Relaxed structures from a DFT study of F on O's site in amorphous Ga2O3

They can include metastable forms and reference structures, such as a clean host or a free molecule. Learned potentials proposed many of the starting structures, and made any amorphous part.

A periodic cell (FGa72O107, charge +1), relaxed in r2SCAN:
180
Lattice="12.8758 0 0 0 12.8758 0 0 0 12.8758" pbc="T T T"
O 1.669 0.82 0.118
O 0.021 3.157 0.051
Ga 11.067 9.455 0.138
O 2.952 3.507 0.175
Ga 1.135 7.627 0.157
O 2.555 8.914 0.266
O 1.225 11.089 0.341
O 7.856 6.2 0.379
Ga 11.313 2.222 0.71
O 12.662 8.725 0.823
Ga 1.508 2.48 0.865
O 2.559 6.489 0.856
Ga 3.864 7.828 0.851
O 11.992 0.469 1.011
Ga 4.727 3.118 0.95
O 8.296 12.063 0.961
O 4.616 1.234 1.139
O 10.733 4.4 1.138
Ga 6.702 7.41 1.248
Ga 6.956 10.773 1.154
O 6.328 4.071 1.32
Ga 12.215 5.44 1.404
O 7.612 9.035 1.377
O 9.507 2.085 1.45
O 10.441 9.397 1.893
Ga 8.827 0.507 2.141
Ga 1.311 10.567 2.092
Ga 2.644 5.171 2.167
O 4.852 8.611 2.197
O 5.58 11.431 2.169
O 0.792 4.853 2.408
O 3.848 3.761 2.537
O 11.446 6.722 2.524
Ga 5.475 0.371 2.562
O 11.722 2.381 2.621
Ga 11.971 8.486 2.631
O 1.546 2.356 2.73
O 7.154 1.143 2.778
O 6.313 6.457 2.814
Ga 8.878 9.238 2.825
O 2.834 11.187 2.767
Ga 11.966 0.251 2.868
Ga 7.01 4.734 2.868
Ga 9.986 3.209 3.025
O 0.981 8.863 3.003
O 8.835 4.742 3.071
Ga 4.326 10.309 3.15
O 12.839 11.42 3.144
O 10.16 12.785 3.297
Ga 0.098 3.411 3.527
O 3.36 6.322 3.464
O 8.901 7.539 3.629
O 8.034 10.652 3.566
Ga 10.131 6.014 3.667
Ga 3.161 2.456 3.77
Ga 4.94 7.371 3.807
O 4.41 1.005 3.937
O 11.195 4.396 4.064
O 6.439 3.657 4.281
O 9.221 2.152 4.431
O 11.419 9.123 4.381
Ga 7.373 2.001 4.5
Ga 1.984 8.448 4.491
O 3.774 8.838 4.475
O 12.232 0.903 4.638
O 6.24 8.386 4.751
Ga 12.604 10.497 4.77
O 4.72 11.206 4.854
Ga 10.349 0.686 5.086
O 2.245 1.383 5.133
Ga 7.741 7.41 5.1
O 6.921 0.294 5.245
O 3.118 3.814 5.218
Ga 3.177 5.643 5.245
Ga 7.793 11.444 5.169
O 0.43 3.861 5.308
Ga 3.624 12.76 5.318
O 10.781 6.474 5.412
O 1.748 6.886 5.431
O 5.008 6.09 5.563
O 1.119 9.585 5.674
Ga 10.594 8.26 5.812
Ga 5.24 9.668 5.776
Ga 0.591 0.233 5.921
Ga 11.842 4.935 5.874
O 7.79 5.681 5.888
Ga 6.251 4.52 5.985
O 9.338 12.097 5.95
O 12.076 11.675 6.068
O 2.11 11.969 6.084
Ga 1.718 2.841 6.192
O 8.791 8.486 6.184
O 6.859 10.46 6.477
O 6.848 2.691 6.589
Ga 6.281 0.83 6.878
O 10.371 1.36 6.89
O 4.518 0.415 7.022
O 0.54 1.599 7.164
O 4.57 8.67 7.186
Ga 1.909 10.404 7.203
O 12.816 5.979 7.301
Ga 1.394 7.075 7.262
O 11.317 9.103 7.269
O 11.02 4.182 7.427
O 3.021 6.132 7.496
Ga 5.054 6.88 7.535
Ga 9.312 0.018 7.642
Ga 7.571 9.139 7.621
Ga 8.334 6.055 7.715
O 5.273 4.89 7.755
O 6.944 7.338 7.755
Ga 11.665 10.897 7.767
O 2.392 3.18 7.886
O 7.652 0.651 8.087
Ga 11.024 2.485 8.167
O 1.47 8.642 8.217
O 3.473 10.771 8.245
O 0.562 11.255 8.183
Ga 7.8 2.65 8.33
Ga 3.42 4.572 8.342
O 9.967 6.648 8.344
O 7.76 4.539 8.558
Ga 11.551 5.603 8.616
Ga 3.878 12.554 8.624
O 10.482 12 8.709
Ga 1.264 2.012 8.913
Ga 10.575 8.464 8.898
O 8.915 9.224 8.893
Ga 4.563 9.322 9.015
O 6.41 9.879 9.14
O 2.248 0.39 9.224
O 9.409 2.343 9.228
O 12.321 2.269 9.42
O 6.224 2.603 9.396
Ga 6.005 4.442 9.492
O 4.773 7.428 9.458
O 12.003 7.458 9.679
Ga 0.436 9.004 9.749
O 11.653 9.967 9.678
Ga 1.023 11.999 9.779
O 5.246 12.6 9.877
O 4.055 4.4 10.024
O 12.13 4.958 10.27
Ga 7.823 9.72 10.344
O 1.558 3.012 10.522
O 1.482 10.387 10.552
Ga 10.795 11.656 10.637
O 4.201 9.725 10.828
O 12.595 12.682 10.823
Ga 5.756 1.557 10.86
O 6.484 5.515 10.907
Ga 12.596 3.283 11.006
Ga 5.803 7.234 10.951
Ga 9.128 1.93 11.05
F 1.201 7.851 11.126
O 9.043 10.83 11.051
Ga 5.178 11.255 11.141
O 3.906 1.467 11.214
Ga 3.262 3.235 11.224
O 7.476 8.094 11.156
Ga 11.614 6.541 11.279
O 7.406 0.941 11.388
O 9.886 5.772 11.353
O 9.877 0.295 11.458
O 10.776 2.794 11.767
O 8.315 3.482 11.921
O 5.464 3.203 12.036
Ga 8.819 7.147 11.994
O 10.399 8.116 11.961
Ga 2.598 10.339 12.005
Ga 8.286 12.268 11.962
O 6.687 10.968 12.13
O 11.403 11.06 12.348
Ga 9.841 4.304 12.426
Ga 6.846 4.452 12.434
O 3.845 11.679 12.392
Ga 12.863 12.312 12.645
Ga 3.42 0.514 12.745
O 12.761 6.232 12.712
O 5.34 7.323 12.776

A periodic cell (FGa72O107, charge +1), relaxed in HSE06:
180
Lattice="12.8758 0 0 0 12.8758 0 0 0 12.8758" pbc="T T T"
O 0.025 3.139 0.041
O 1.678 0.815 0.134
Ga 11.074 9.44 0.149
O 2.954 3.497 0.164
Ga 1.138 7.624 0.152
O 2.557 8.903 0.237
O 1.21 11.08 0.346
O 7.857 6.211 0.375
Ga 11.323 2.222 0.718
Ga 3.864 7.834 0.843
O 12.665 8.712 0.835
Ga 1.512 2.476 0.863
Ga 4.724 3.118 0.944
O 2.562 6.496 0.867
O 11.994 0.466 1.018
O 8.288 12.075 0.957
O 4.618 1.236 1.142
O 10.748 4.397 1.131
Ga 6.705 7.414 1.241
Ga 6.952 10.782 1.154
O 6.318 4.085 1.318
Ga 12.214 5.449 1.406
O 7.6 9.044 1.389
O 9.518 2.09 1.458
O 10.442 9.383 1.899
Ga 8.824 0.516 2.134
Ga 1.304 10.573 2.102
Ga 2.644 5.178 2.175
O 4.838 8.616 2.195
O 5.587 11.436 2.183
O 0.792 4.86 2.404
O 3.836 3.76 2.524
O 11.448 6.721 2.53
Ga 5.472 0.376 2.565
O 11.728 2.382 2.627
Ga 11.974 8.482 2.64
O 1.547 2.373 2.727
O 7.153 1.144 2.779
O 6.315 6.463 2.804
Ga 8.875 9.235 2.825
O 2.836 11.179 2.752
Ga 11.954 0.241 2.872
Ga 7.014 4.74 2.863
Ga 9.992 3.211 3.027
O 0.98 8.871 3.016
O 8.839 4.744 3.062
Ga 4.324 10.314 3.154
O 12.834 11.417 3.152
O 10.149 12.8 3.295
Ga 0.1 3.421 3.52
O 3.376 6.318 3.468
O 8.901 7.54 3.637
O 8.049 10.646 3.58
Ga 10.131 6.013 3.667
Ga 3.157 2.459 3.768
Ga 4.942 7.382 3.791
O 4.401 1.004 3.934
O 11.193 4.399 4.061
O 6.458 3.665 4.282
O 9.221 2.159 4.432
O 11.429 9.117 4.387
Ga 7.376 2.005 4.492
Ga 1.991 8.455 4.497
O 3.778 8.84 4.469
O 12.22 0.883 4.641
O 6.235 8.373 4.755
Ga 12.608 10.492 4.777
O 4.707 11.2 4.861
Ga 10.343 0.698 5.086
O 2.249 1.39 5.131
Ga 7.742 7.408 5.104
O 6.923 0.305 5.246
O 3.103 3.824 5.205
Ga 3.192 5.647 5.244
Ga 7.799 11.451 5.17
O 0.419 3.855 5.303
Ga 3.622 12.767 5.324
O 10.786 6.471 5.407
O 1.775 6.894 5.441
O 5.013 6.077 5.578
O 1.133 9.596 5.672
Ga 10.593 8.254 5.808
Ga 5.245 9.664 5.773
Ga 0.584 0.233 5.923
Ga 11.841 4.933 5.873
O 7.79 5.684 5.894
O 9.335 12.118 5.948
Ga 6.257 4.525 5.988
O 12.087 11.663 6.077
O 2.104 11.979 6.083
Ga 1.716 2.844 6.184
O 8.795 8.476 6.184
O 6.869 10.449 6.463
O 6.837 2.702 6.595
Ga 6.28 0.845 6.872
O 10.378 1.363 6.897
O 4.524 0.413 7.024
O 0.551 1.6 7.157
O 4.586 8.671 7.189
Ga 1.906 10.415 7.203
O 12.818 5.983 7.297
Ga 1.402 7.07 7.267
O 11.31 9.102 7.262
O 11.034 4.184 7.43
O 3.024 6.137 7.516
Ga 5.058 6.88 7.542
Ga 9.317 0.026 7.641
Ga 7.574 9.133 7.614
Ga 8.333 6.054 7.719
O 6.948 7.337 7.748
O 5.27 4.895 7.768
Ga 11.663 10.891 7.771
O 2.384 3.193 7.878
O 7.656 0.664 8.071
Ga 11.014 2.494 8.174
O 1.457 8.641 8.209
O 3.473 10.771 8.235
O 0.559 11.248 8.191
Ga 7.792 2.655 8.335
Ga 3.42 4.572 8.346
O 9.969 6.638 8.341
O 7.751 4.543 8.558
Ga 11.56 5.607 8.613
Ga 3.874 12.55 8.623
O 10.47 11.985 8.704
Ga 1.264 2.013 8.901
Ga 10.579 8.454 8.884
O 8.918 9.204 8.887
Ga 4.577 9.329 9.013
O 6.423 9.877 9.131
O 2.241 0.386 9.221
O 9.401 2.35 9.231
O 12.321 2.267 9.412
O 6.224 2.606 9.401
Ga 5.998 4.441 9.496
O 4.793 7.438 9.463
O 11.995 7.453 9.679
Ga 0.435 9.008 9.739
O 11.651 9.957 9.67
Ga 1.017 11.999 9.781
O 5.231 12.6 9.882
O 4.048 4.384 10.026
O 12.128 4.954 10.267
Ga 7.831 9.704 10.328
O 1.553 3.006 10.51
O 1.477 10.389 10.553
Ga 10.782 11.649 10.636
O 4.199 9.744 10.813
O 12.587 12.66 10.83
Ga 5.758 1.565 10.864
O 6.471 5.504 10.918
Ga 12.595 3.276 10.999
Ga 5.814 7.228 10.956
O 9.021 10.836 11.037
Ga 9.129 1.925 11.05
F 1.183 7.849 11.121
Ga 5.171 11.263 11.147
O 3.912 1.469 11.223
Ga 3.247 3.224 11.218
O 7.487 8.088 11.152
Ga 11.619 6.535 11.277
O 9.864 0.287 11.448
O 7.405 0.943 11.381
O 9.896 5.769 11.369
O 10.779 2.784 11.77
O 8.326 3.479 11.932
O 5.48 3.189 12.043
Ga 8.827 7.142 11.996
O 10.404 8.106 11.974
Ga 2.59 10.344 12.003
Ga 8.273 12.267 11.958
O 6.674 10.987 12.143
O 11.386 11.044 12.347
Ga 9.855 4.294 12.424
Ga 6.852 4.439 12.436
O 3.832 11.681 12.388
Ga 12.84 12.292 12.65
O 12.76 6.235 12.714
Ga 3.422 0.516 12.751
O 5.344 7.342 12.774

A periodic cell (FGa72O107, charge -1), relaxed in r2SCAN:
180
Lattice="12.8758 0 0 0 12.8758 0 0 0 12.8758" pbc="T T T"
O 0.056 3.1 0.042
O 2.479 8.746 0.069
O 1.702 0.746 0.159
O 2.989 3.335 0.199
Ga 10.951 9.532 0.189
O 1.257 11.028 0.32
O 7.752 6.231 0.382
Ga 11.34 2.233 0.736
O 2.987 6.101 0.751
Ga 3.772 7.692 0.781
Ga 1.52 2.419 0.895
O 12.585 8.887 0.867
O 12.032 0.473 1.034
Ga 4.743 3.092 0.982
O 8.306 12.09 0.967
O 10.838 4.46 1.098
O 4.68 1.199 1.154
Ga 6.581 7.465 1.245
Ga 6.955 10.8 1.155
O 6.35 4.034 1.301
Ga 12.312 5.558 1.349
O 7.568 9.053 1.391
O 9.525 2.111 1.471
O 10.371 9.438 1.947
Ga 1.276 10.495 2.08
Ga 8.835 0.528 2.16
Ga 2.728 5.159 2.238
O 4.766 8.543 2.152
O 5.582 11.414 2.191
O 0.824 4.877 2.38
O 11.446 6.758 2.496
Ga 5.494 0.351 2.608
O 11.734 2.395 2.641
O 3.894 3.708 2.591
Ga 11.948 8.522 2.642
O 2.829 11.132 2.678
O 7.169 1.146 2.816
O 1.544 2.358 2.759
Ga 7.009 4.744 2.842
O 6.254 6.438 2.784
Ga 11.991 0.243 2.887
Ga 8.811 9.233 2.856
O 8.845 4.745 3.018
O 0.962 8.843 3.047
Ga 10.002 3.217 3.056
Ga 4.301 10.258 3.126
O 12.848 11.406 3.15
O 10.174 12.799 3.302
Ga 0.106 3.473 3.503
Ga 10.131 6.029 3.632
O 3.259 6.342 3.572
O 8.862 7.522 3.612
O 8.022 10.69 3.571
Ga 3.163 2.458 3.818
Ga 4.896 7.33 3.82
O 4.402 0.986 3.955
O 11.188 4.425 4.054
O 6.471 3.68 4.287
O 11.421 9.142 4.393
Ga 7.39 2.026 4.548
O 9.242 2.157 4.454
Ga 1.968 8.404 4.536
O 3.76 8.837 4.475
O 12.248 0.882 4.654
O 6.239 8.405 4.695
Ga 12.629 10.495 4.795
O 4.702 11.2 4.831
Ga 10.37 0.678 5.102
Ga 7.727 7.422 5.112
O 2.262 1.404 5.186
O 3.097 3.832 5.233
Ga 7.787 11.459 5.181
O 6.918 0.3 5.26
O 0.411 3.881 5.295
Ga 3.633 12.753 5.342
Ga 3.152 5.665 5.387
O 10.771 6.496 5.377
O 5.026 6.119 5.496
O 1.695 6.912 5.546
O 1.136 9.6 5.705
Ga 5.231 9.66 5.748
Ga 10.598 8.269 5.816
Ga 11.848 4.978 5.879
O 7.822 5.692 5.866
Ga 0.602 0.225 5.961
Ga 6.251 4.564 5.983
O 9.336 12.109 5.96
O 8.794 8.562 6.12
O 12.074 11.667 6.087
O 2.121 11.965 6.098
Ga 1.708 2.895 6.211
O 6.842 10.473 6.467
O 6.898 2.677 6.577
Ga 6.306 0.84 6.903
O 10.398 1.355 6.905
O 4.542 0.424 7.029
O 0.537 1.617 7.165
O 4.595 8.665 7.172
O 12.769 6.02 7.279
O 11.337 9.107 7.263
Ga 1.89 10.391 7.268
O 11.032 4.179 7.426
O 3.105 6.132 7.412
Ga 1.391 7.084 7.432
Ga 5.064 6.853 7.522
Ga 7.597 9.16 7.592
Ga 9.339 0.018 7.661
O 5.425 4.975 7.679
Ga 8.314 6.038 7.713
O 6.973 7.375 7.709
Ga 11.715 10.879 7.814
O 2.197 3.385 7.93
O 7.677 0.645 8.108
Ga 11.049 2.495 8.175
O 3.507 10.779 8.223
O 0.582 11.382 8.175
Ga 7.826 2.668 8.341
O 9.946 6.664 8.27
O 1.415 8.7 8.327
O 7.826 4.528 8.605
Ga 11.541 5.624 8.621
Ga 3.892 12.559 8.622
O 10.506 11.995 8.726
Ga 2.833 4.879 8.752
O 8.961 9.275 8.848
Ga 1.267 2.056 8.905
Ga 10.602 8.462 8.88
Ga 4.598 9.328 8.989
O 6.447 9.896 9.123
O 2.286 0.458 9.198
O 9.434 2.325 9.238
O 12.332 2.24 9.445
O 6.223 2.6 9.372
Ga 5.921 4.442 9.399
F 1.58 6.033 9.434
O 4.777 7.433 9.43
O 11.91 7.369 9.671
O 11.706 9.962 9.685
Ga 1.064 12.067 9.787
O 5.279 12.597 9.856
O 4.033 4.367 9.999
Ga 0.482 8.96 10.038
O 11.99 4.88 10.297
Ga 7.871 9.708 10.31
O 1.588 3.041 10.537
O 1.639 10.506 10.52
Ga 10.826 11.657 10.643
Ga 5.771 1.554 10.842
O 4.264 9.734 10.805
O 6.419 5.49 10.863
Ga 5.81 7.237 10.92
O 12.623 12.692 10.852
Ga 12.606 3.264 11.02
Ga 9.139 1.938 11.062
O 7.505 8.072 11.071
O 9.068 10.813 11.069
Ga 5.224 11.26 11.124
O 3.928 1.409 11.218
Ga 3.316 3.193 11.254
Ga 11.55 6.496 11.272
O 9.879 0.292 11.444
O 7.418 0.948 11.386
O 9.821 5.793 11.409
O 10.771 2.776 11.803
O 8.314 3.487 11.944
O 5.444 3.188 12.023
O 10.334 8.155 12.032
Ga 2.684 10.333 12.011
Ga 8.3 12.267 11.959
Ga 8.776 7.176 12.056
O 6.72 10.998 12.135
Ga 6.818 4.462 12.397
Ga 0.76 8.124 12.385
O 11.4 11.101 12.368
O 3.928 11.654 12.434
Ga 9.849 4.301 12.453
O 12.8 6.382 12.643
O 5.346 7.513 12.69
Ga 0.039 12.303 12.666
Ga 3.467 0.488 12.779

A periodic cell (FGa72O107, charge -1), relaxed in HSE06:
180
Lattice="12.8758 0 0 0 12.8758 0 0 0 12.8758" pbc="T T T"
O 0.059 3.084 0.034
O 2.48 8.743 0.054
O 1.709 0.744 0.171
O 2.991 3.33 0.19
Ga 10.954 9.523 0.196
O 1.242 11.025 0.326
O 7.745 6.244 0.378
Ga 11.349 2.236 0.745
O 2.987 6.107 0.763
Ga 3.771 7.695 0.773
Ga 1.524 2.417 0.892
O 12.584 8.883 0.873
O 12.035 0.472 1.042
Ga 4.742 3.091 0.976
O 8.297 12.104 0.965
O 10.853 4.455 1.093
O 4.681 1.201 1.155
Ga 6.576 7.472 1.243
Ga 6.953 10.81 1.156
O 6.342 4.047 1.299
Ga 12.312 5.564 1.352
O 7.556 9.063 1.402
O 9.534 2.117 1.48
O 10.37 9.427 1.951
O 4.762 8.539 2.148
Ga 1.272 10.5 2.087
Ga 8.83 0.539 2.155
Ga 2.73 5.161 2.242
O 5.588 11.418 2.203
O 0.824 4.882 2.378
O 11.45 6.758 2.501
Ga 5.491 0.355 2.61
O 11.738 2.398 2.648
O 3.885 3.702 2.581
Ga 11.949 8.52 2.647
O 2.834 11.117 2.666
O 7.166 1.147 2.82
O 1.546 2.373 2.754
Ga 7.014 4.749 2.837
O 6.26 6.442 2.781
Ga 11.978 0.231 2.891
Ga 8.808 9.231 2.854
O 8.85 4.748 3.013
Ga 10.008 3.22 3.059
O 0.96 8.851 3.055
Ga 4.303 10.256 3.128
O 12.846 11.403 3.158
O 10.163 12.814 3.3
Ga 0.109 3.481 3.497
Ga 10.135 6.03 3.633
O 3.272 6.333 3.577
O 8.867 7.526 3.619
O 8.035 10.683 3.584
Ga 3.158 2.458 3.817
Ga 4.899 7.328 3.815
O 4.392 0.981 3.951
O 11.187 4.428 4.054
O 6.487 3.69 4.289
O 11.431 9.137 4.397
Ga 7.391 2.031 4.545
O 9.24 2.164 4.455
Ga 1.974 8.41 4.536
O 3.766 8.833 4.466
O 12.236 0.861 4.656
O 6.238 8.394 4.699
Ga 12.634 10.488 4.8
O 4.69 11.191 4.837
Ga 10.364 0.692 5.102
Ga 7.73 7.422 5.113
O 2.266 1.408 5.184
O 3.083 3.838 5.225
Ga 7.795 11.466 5.181
O 6.921 0.308 5.261
O 0.401 3.873 5.292
Ga 3.63 12.755 5.346
Ga 3.161 5.667 5.389
O 10.779 6.494 5.374
O 5.028 6.114 5.501
O 1.714 6.92 5.547
O 1.151 9.607 5.703
Ga 5.239 9.656 5.745
Ga 10.599 8.265 5.812
Ga 11.849 4.976 5.88
O 7.822 5.698 5.87
Ga 0.595 0.221 5.964
Ga 6.258 4.572 5.987
O 9.336 12.13 5.957
O 8.799 8.552 6.122
O 12.087 11.653 6.096
O 2.116 11.973 6.097
Ga 1.704 2.894 6.205
O 6.855 10.465 6.455
O 6.89 2.683 6.578
Ga 6.305 0.851 6.898
O 10.403 1.36 6.912
O 4.547 0.417 7.03
O 0.548 1.611 7.161
O 4.609 8.668 7.173
O 12.775 6.022 7.278
O 11.331 9.106 7.258
Ga 1.888 10.397 7.269
O 11.047 4.181 7.429
O 3.105 6.131 7.416
Ga 1.397 7.085 7.425
Ga 5.07 6.858 7.526
Ga 7.601 9.156 7.586
Ga 9.345 0.024 7.659
O 5.43 4.984 7.682
Ga 8.315 6.039 7.713
O 6.978 7.375 7.702
Ga 11.714 10.872 7.818
O 2.193 3.383 7.924
O 7.682 0.657 8.092
Ga 11.039 2.503 8.184
O 3.505 10.778 8.219
O 0.58 11.373 8.181
Ga 7.819 2.671 8.342
O 9.948 6.654 8.268
O 1.406 8.695 8.322
O 7.819 4.53 8.597
Ga 11.549 5.627 8.62
Ga 3.889 12.555 8.621
Ga 2.834 4.872 8.746
O 10.496 11.982 8.72
O 8.963 9.254 8.844
Ga 1.267 2.053 8.896
Ga 10.606 8.453 8.869
Ga 4.611 9.335 8.988
O 6.458 9.895 9.114
O 2.28 0.452 9.2
O 9.426 2.334 9.241
O 12.333 2.241 9.438
O 6.223 2.604 9.373
Ga 5.916 4.441 9.399
F 1.591 6.016 9.445
O 4.796 7.443 9.431
O 11.9 7.363 9.672
O 11.702 9.954 9.677
Ga 1.059 12.062 9.789
O 5.266 12.597 9.861
O 4.028 4.351 9.993
Ga 0.479 8.963 10.031
O 11.986 4.877 10.297
Ga 7.877 9.695 10.296
O 1.584 3.032 10.53
O 1.634 10.506 10.524
Ga 10.812 11.654 10.641
Ga 5.773 1.565 10.845
O 4.264 9.748 10.795
O 6.409 5.481 10.867
Ga 5.817 7.232 10.924
O 12.617 12.672 10.856
Ga 12.606 3.26 11.015
Ga 9.139 1.938 11.062
O 7.508 8.07 11.073
O 9.044 10.825 11.052
Ga 5.216 11.268 11.132
O 3.935 1.413 11.226
Ga 3.305 3.186 11.248
Ga 11.554 6.492 11.271
O 9.866 0.288 11.434
O 7.418 0.954 11.38
O 9.832 5.794 11.432
O 10.773 2.769 11.808
O 5.455 3.181 12.028
O 8.323 3.489 11.954
O 10.328 8.157 12.04
Ga 2.675 10.336 12.011
Ga 8.287 12.271 11.955
Ga 8.779 7.175 12.059
O 6.706 11.02 12.148
Ga 6.822 4.455 12.398
Ga 0.756 8.126 12.387
O 11.38 11.094 12.368
O 3.912 11.657 12.429
Ga 9.86 4.293 12.455
O 12.792 6.389 12.646
O 5.344 7.516 12.688
Ga 0.019 12.29 12.669
Ga 3.468 0.492 12.782
